Relaxed crystal structures

Zr2CoCuGe2 (P3m1), relaxed in r2SCAN+rVV10:
{"group": "P3m1", "cell": {"a": 4.098, "c": 6.555}, "sites": [["Zr", "1a", 0, 0, 0], ["Zr", "1a", 0, 0, 0.4829], ["Co", "1b", "1/3", "2/3", 0.1562], ["Cu", "1c", "2/3", "1/3", 0.6777], ["Ge", "1b", "1/3", "2/3", 0.7629], ["Ge", "1c", "2/3", "1/3", 0.2505]]}

Zr2CoCuGe2 (Pmc21), relaxed in r2SCAN+rVV10:
{"group": "Pmc2_1", "cell": {"a": 3.915, "b": 7.335, "c": 6.585}, "sites": [["Zr", "2a", 0, 0.4412, 0.022], ["Zr", "2b", 0.5, 0.0535, 0.9921], ["Co", "2a", 0, 0.8121, 0.1369], ["Cu", "2b", 0.5, 0.6823, 0.8504], ["Ge", "2a", 0, 0.8676, 0.7718], ["Ge", "2b", 0.5, 0.6467, 0.2365]]}

Zr2CuGa3 (Cm), relaxed in r2SCAN+rVV10:
{"group": "Cm", "cell": {"a": 9.883, "b": 4.107, "c": 6.568, "beta": 131.48}, "sites": [["Zr", "2a", 0, 0, 0], ["Zr", "2a", 0.0874, 0, 0.5918], ["Cu", "2a", 0.3757, 0, 0.1891], ["Ga", "2a", 0.3818, 0, 0.5932], ["Ga", "2a", 0.6915, 0, 0.4128], ["Ga", "2a", 0.7154, 0, 0.0072]]}

Zr2CuSi2 (C2/m), relaxed in r2SCAN+rVV10:
{"group": "C2/m", "cell": {"a": 9.951, "b": 3.85, "c": 9.571, "beta": 117.69}, "sites": [["Zr", "4i", 0.0052, 0, 0.1756], ["Zr", "4i", 0.1928, 0, 0.6055], ["Cu", "4i", 0.2857, 0, 0.1513], ["Si", "4i", 0.3591, 0, 0.9347], ["Si", "4i", 0.477, 0, 0.612]]}

ZrCuSn (Pnma), relaxed in r2SCAN+rVV10:
{"group": "Pnma", "cell": {"a": 6.666, "b": 4.317, "c": 7.683}, "sites": [["Zr", "4c", 0.0008, 0.25, 0.2124], ["Cu", "4c", 0.3056, 0.25, 0.9128], ["Sn", "4c", 0.2181, 0.25, 0.5871]]}
